Relaxed structures: Fm-3m TiN(100) on P42/mnm RuIn3(001)

5 cells of TiN(100) on 1 of RuIn3(001), with [031] along [100]; the film is strained by +4.7% and +4.7% in the plane and −1.7% along its normal. The learned potential PET-MAD placed the film on the substrate, for up to three pairs of terminations. DFT then relaxed up to 6 Å on each side of the interface, with the rest of the substrate held and the rest of the film rigid, and the same atoms of each slab alone.

The interface (42 In, 30 N, 14 Ru and 30 Ti atoms), relaxed in r2SCAN+rVV10:
116
Lattice="7.0078 0 0 0 7.0078 0 0 0 50.4" pbc="T T F"
In 6.021 1.074 6.706
In 4.773 3.869 6.87
In 0.531 3.641 8.019
In 3.385 6.979 8.016
Ru 5.835 5.866 8.248
Ru 1.037 1.079 8.418
In 1.093 5.907 9.949
In 5.872 1.127 9.955
In 2.461 2.391 10.144
In 4.594 4.582 10.148
In 0.006 3.505 11.827
In 3.509 6.999 11.843
Ru 4.6 2.407 11.887
Ru 2.411 4.599 11.886
In 2.416 2.416 13.572
In 4.592 4.592 13.572
In 5.92 1.088 13.767
In 1.088 5.92 13.767
In 3.504 0 15.49
Ru 1.091 1.091 15.49
In 0 3.504 15.49
Ru 5.917 5.917 15.49
In 5.92 1.088 17.212
In 1.088 5.92 17.212
In 2.416 2.416 17.407
In 4.592 4.592 17.407
In 3.504 0 19.129
Ru 4.595 2.413 19.129
In 0 3.504 19.129
Ru 2.413 4.595 19.129
In 2.416 2.416 20.851
In 4.592 4.592 20.851
In 5.92 1.088 21.046
In 1.088 5.92 21.046
In 3.504 0 22.769
Ru 1.091 1.091 22.769
In 0 3.504 22.769
Ru 5.917 5.917 22.769
In 5.92 1.088 24.491
In 1.088 5.92 24.491
In 2.416 2.416 24.686
In 4.592 4.592 24.686
Ru 4.599 2.417 26.399
In 7.002 3.559 26.404
Ru 2.427 4.584 26.405
In 3.501 6.995 26.421
In 2.379 2.382 28.089
In 5.96 1.095 28.178
In 4.646 4.556 28.187
In 1.157 5.857 28.36
Ru 6.039 6.072 29.922
Ru 1.043 1.093 30.058
In 3.377 6.517 30.25
In 0.125 3.737 30.511
In 2.999 2.694 31.082
In 5.609 1.33 31.192
N 0.072 3.846 33.302
N 4.28 5.21 33.348
Ti 6.435 5.893 33.289
N 1.521 6.606 33.323
Ti 3.583 0.194 33.429
N 5.712 0.984 33.404
Ti 0.873 1.617 33.357
N 2.87 2.37 33.381
Ti 4.969 3.268 33.397
Ti 2.15 4.605 33.41
N 3.596 0.301 35.397
Ti 5.735 1.029 35.386
N 0.802 1.706 35.37
Ti 2.878 2.429 35.398
N 4.993 3.12 35.384
Ti 0.081 3.801 35.39
N 2.191 4.513 35.386
Ti 4.341 5.225 35.426
N 6.4 5.918 35.362
Ti 1.454 6.611 35.428
Ti 3.622 0.293 37.469
N 5.699 1.014 37.489
Ti 0.782 1.703 37.466
N 2.899 2.409 37.487
Ti 5.011 3.145 37.466
N 0.093 3.811 37.486
Ti 2.162 4.516 37.473
N 4.3 5.216 37.501
Ti 6.416 5.913 37.481
N 1.496 6.616 37.5
N 3.601 0.31 39.544
N 0.798 1.712 39.544
N 5.002 3.113 39.544
N 2.199 4.515 39.544
N 6.404 5.916 39.544
Ti 5.699 1.012 39.562
Ti 2.896 2.413 39.562
Ti 0.092 3.815 39.562
Ti 4.297 5.216 39.562
Ti 1.494 6.618 39.562
Ti 3.599 0.312 41.619
N 5.702 1.012 41.638
Ti 0.796 1.714 41.619
N 2.899 2.414 41.638
Ti 5.001 3.116 41.619
N 0.096 3.815 41.638
Ti 2.198 4.517 41.619
N 4.301 5.217 41.638
Ti 6.402 5.919 41.619
N 1.497 6.618 41.638
Ti 5.703 1.014 43.576
Ti 2.9 2.415 43.576
Ti 0.097 3.817 43.576
Ti 4.301 5.218 43.576
Ti 1.498 6.62 43.576
N 3.602 0.31 43.72
N 0.799 1.712 43.72
N 5.004 3.113 43.72
N 2.201 4.515 43.72
N 6.405 5.916 43.72

The slab of P42/mnm RuIn3(001) alone (42 In and 14 Ru atoms), relaxed in r2SCAN+rVV10:
56
Lattice="7.0078 0 0 0 7.0078 0 0 0 38.4" pbc="T T F"
In 6.021 1.074 6.776
In 4.773 3.869 6.94
In 0.531 3.641 8.089
In 3.385 6.979 8.086
Ru 5.835 5.866 8.319
Ru 1.037 1.079 8.488
In 5.872 1.127 10.025
In 1.093 5.907 10.019
In 2.461 2.391 10.214
In 4.594 4.582 10.218
In 0.006 3.505 11.898
In 3.509 6.999 11.913
Ru 4.6 2.407 11.957
Ru 2.411 4.599 11.956
In 2.416 2.416 13.642
In 4.592 4.592 13.642
In 5.92 1.088 13.837
In 1.088 5.92 13.837
In 3.504 0 15.56
Ru 1.091 1.091 15.56
In 0 3.504 15.56
Ru 5.917 5.917 15.56
In 5.92 1.088 17.282
In 1.088 5.92 17.282
In 2.416 2.416 17.477
In 4.592 4.592 17.477
In 3.504 0 19.199
Ru 4.595 2.413 19.199
In 0 3.504 19.199
Ru 2.413 4.595 19.199
In 2.416 2.416 20.922
In 4.592 4.592 20.922
In 5.92 1.088 21.116
In 1.088 5.92 21.116
In 3.504 0 22.839
Ru 1.091 1.091 22.839
In 0 3.504 22.839
Ru 5.917 5.917 22.839
In 5.92 1.088 24.561
In 1.088 5.92 24.561
In 2.416 2.416 24.756
In 4.592 4.592 24.756
Ru 4.596 2.413 26.458
In 0.006 3.521 26.466
Ru 2.422 4.587 26.482
In 3.485 7.004 26.472
In 2.42 2.402 28.216
In 4.633 4.556 28.211
In 5.874 1.137 28.348
In 1.139 5.883 28.424
Ru 5.998 6.04 29.955
Ru 1.048 1.097 30.126
In 3.405 6.524 30.233
In 0.01 3.609 30.304
In 5.835 1.09 31.637
In 3.022 2.163 31.55

The strained slab of Fm-3m TiN(100) alone (30 N and 30 Ti atoms), relaxed in r2SCAN+rVV10:
60
Lattice="7.0078 0 0 0 7.0078 0 0 0 24" pbc="T T F"
N 5.717 1.036 6.79
N 2.914 2.438 6.79
N 0.111 3.839 6.79
N 4.315 5.241 6.79
N 1.512 6.642 6.79
Ti 3.614 0.335 6.932
Ti 0.811 1.736 6.932
Ti 5.016 3.138 6.932
Ti 2.213 4.54 6.932
Ti 6.417 5.941 6.932
N 3.614 0.335 8.87
Ti 5.716 1.036 8.907
N 0.811 1.737 8.87
Ti 2.913 2.438 8.907
N 5.016 3.138 8.87
Ti 0.11 3.839 8.907
N 2.213 4.54 8.87
Ti 4.315 5.241 8.907
N 6.417 5.941 8.87
Ti 1.512 6.643 8.907
Ti 3.614 0.336 10.952
N 5.717 1.036 10.983
Ti 0.811 1.737 10.952
N 2.913 2.438 10.983
Ti 5.016 3.139 10.952
N 0.11 3.84 10.983
Ti 2.213 4.54 10.952
N 4.315 5.241 10.983
Ti 6.417 5.942 10.952
N 1.512 6.643 10.983
N 3.617 0.335 13.027
Ti 5.715 1.037 13.045
N 0.814 1.737 13.027
Ti 2.912 2.439 13.045
N 5.018 3.139 13.027
Ti 0.108 3.84 13.045
N 2.215 4.54 13.027
Ti 4.313 5.242 13.045
N 6.42 5.942 13.027
Ti 1.51 6.643 13.045
Ti 3.615 0.338 15.102
N 5.718 1.037 15.121
Ti 0.812 1.739 15.102
N 2.915 2.439 15.121
Ti 5.017 3.141 15.102
N 0.112 3.841 15.121
Ti 2.213 4.542 15.102
N 4.316 5.242 15.121
Ti 6.418 5.944 15.102
N 1.513 6.644 15.121
Ti 5.719 1.039 17.059
Ti 2.916 2.441 17.059
Ti 0.113 3.842 17.059
Ti 4.317 5.244 17.059
Ti 1.514 6.645 17.059
N 3.618 0.335 17.203
N 0.815 1.737 17.203
N 5.02 3.138 17.203
N 2.216 4.54 17.203
N 6.421 5.941 17.203

The interface (42 In, 30 N, 14 Ru and 30 Ti atoms), relaxed in r2SCAN+rVV10:
116
Lattice="7.0078 0 0 0 7.0078 0 0 0 50.4" pbc="T T F"
In 2.473 2.469 6.573
In 4.535 4.524 6.582
In 0.007 3.507 8.098
In 3.497 7.002 8.1
Ru 1.081 1.084 8.303
Ru 5.92 5.924 8.304
In 5.86 1.145 9.867
In 1.137 5.867 9.876
In 2.417 2.411 10.111
In 4.599 4.593 10.115
In 3.507 0.001 11.815
Ru 4.6 2.411 11.841
In 0.002 3.5 11.815
Ru 2.41 4.599 11.842
In 2.416 2.416 13.534
In 4.592 4.592 13.534
In 5.92 1.088 13.729
In 1.088 5.92 13.729
In 3.504 0 15.452
Ru 1.091 1.091 15.452
In 0 3.504 15.452
Ru 5.917 5.917 15.452
In 5.92 1.088 17.174
In 1.088 5.92 17.174
In 2.416 2.416 17.369
In 4.592 4.592 17.369
In 3.504 0 19.091
Ru 4.595 2.413 19.091
In 0 3.504 19.091
Ru 2.413 4.595 19.091
In 2.416 2.416 20.813
In 4.592 4.592 20.813
In 5.92 1.088 21.008
In 1.088 5.92 21.008
In 3.504 0 22.731
Ru 1.091 1.091 22.731
In 0 3.504 22.731
Ru 5.917 5.917 22.731
In 5.92 1.088 24.453
In 1.088 5.92 24.453
In 2.416 2.416 24.648
In 4.592 4.592 24.648
In 3.504 0 26.319
Ru 4.578 2.423 26.369
In 0 3.504 26.366
Ru 2.43 4.585 26.368
In 2.386 2.332 28.073
In 4.623 4.675 28.073
In 5.761 1.158 28.336
In 1.25 5.849 28.338
Ru 0.906 0.907 29.976
In 0.001 3.504 30.043
Ru 6.104 6.101 29.976
In 3.506 0.001 30.549
In 2.444 2.678 31.242
In 4.568 4.33 31.243
Ti 1.303 0.684 33.449
N 6.303 1.405 33.417
N 0.713 5.598 33.418
Ti 5.714 6.319 33.449
N 3.507 7.005 33.4
Ti 4.33 1.973 33.512
N 2.06 2.825 33.469
Ti 0.003 3.499 33.53
N 4.956 4.178 33.469
Ti 2.684 5.029 33.512
N 1.401 0.701 35.468
Ti 6.317 1.376 35.528
N 4.217 2.086 35.487
Ti 2.124 2.788 35.495
N 0.004 3.501 35.49
Ti 4.891 4.215 35.495
N 2.799 4.916 35.487
Ti 0.7 5.626 35.528
N 5.615 6.302 35.467
Ti 3.506 7.005 35.492
Ti 1.392 0.704 37.571
N 6.31 1.401 37.599
Ti 4.21 2.096 37.565
N 2.111 2.802 37.584
Ti 0.004 3.501 37.573
N 4.905 4.2 37.584
Ti 2.807 4.906 37.565
N 0.706 5.601 37.599
Ti 5.624 6.297 37.571
N 3.508 7.005 37.585
N 1.408 0.698 39.642
N 4.211 2.1 39.642
N 0.006 3.502 39.642
N 2.81 4.903 39.642
N 5.613 6.305 39.642
Ti 6.309 1.398 39.66
Ti 2.104 2.8 39.66
Ti 4.908 4.201 39.66
Ti 0.703 5.603 39.66
Ti 3.506 7.005 39.66
Ti 1.407 0.696 41.717
N 6.312 1.398 41.736
Ti 4.21 2.098 41.717
N 2.108 2.8 41.736
Ti 0.005 3.499 41.717
N 4.911 4.201 41.736
Ti 2.808 4.901 41.717
N 0.706 5.603 41.736
Ti 5.611 6.302 41.717
N 3.509 7.004 41.736
Ti 6.313 1.396 43.674
Ti 2.109 2.798 43.674
Ti 4.912 4.199 43.674
Ti 0.707 5.601 43.674
Ti 3.51 7.003 43.674
N 1.409 0.699 43.817
N 4.213 2.1 43.817
N 0.008 3.502 43.817
N 2.811 4.903 43.817
N 5.614 6.305 43.817

The slab of P42/mnm RuIn3(001) alone (42 In and 14 Ru atoms), relaxed in r2SCAN+rVV10:
56
Lattice="7.0078 0 0 0 7.0078 0 0 0 38.4" pbc="T T F"
In 2.473 2.469 6.68
In 4.535 4.524 6.689
In 0.007 3.507 8.204
In 3.497 7.002 8.207
Ru 1.081 1.084 8.409
Ru 5.92 5.924 8.411
In 5.86 1.145 9.973
In 1.137 5.867 9.983
In 2.417 2.411 10.218
In 4.599 4.593 10.222
In 3.507 0.001 11.922
Ru 4.6 2.411 11.948
In 0.002 3.5 11.922
Ru 2.41 4.599 11.948
In 2.416 2.416 13.641
In 4.592 4.592 13.641
In 5.92 1.088 13.836
In 1.088 5.92 13.836
In 3.504 0 15.558
Ru 1.091 1.091 15.558
In 0 3.504 15.558
Ru 5.917 5.917 15.558
In 5.92 1.088 17.281
In 1.088 5.92 17.281
In 2.416 2.416 17.476
In 4.592 4.592 17.476
In 3.504 0 19.198
Ru 4.595 2.413 19.198
In 0 3.504 19.198
Ru 2.413 4.595 19.198
In 2.416 2.416 20.92
In 4.592 4.592 20.92
In 5.92 1.088 21.115
In 1.088 5.92 21.115
In 3.504 0 22.837
Ru 1.091 1.091 22.837
In 0 3.504 22.837
Ru 5.917 5.917 22.837
In 5.92 1.088 24.56
In 1.088 5.92 24.56
In 2.416 2.416 24.755
In 4.592 4.592 24.755
In 3.504 0 26.45
Ru 4.594 2.414 26.473
In 0 3.504 26.451
Ru 2.414 4.594 26.473
In 2.411 2.411 28.212
In 4.598 4.598 28.212
In 5.863 1.147 28.421
In 1.146 5.863 28.42
Ru 1.031 1.031 30.03
Ru 5.978 5.978 30.029
In 3.504 0 30.212
In 0.001 3.505 30.212
In 2.432 2.431 31.791
In 4.579 4.579 31.791
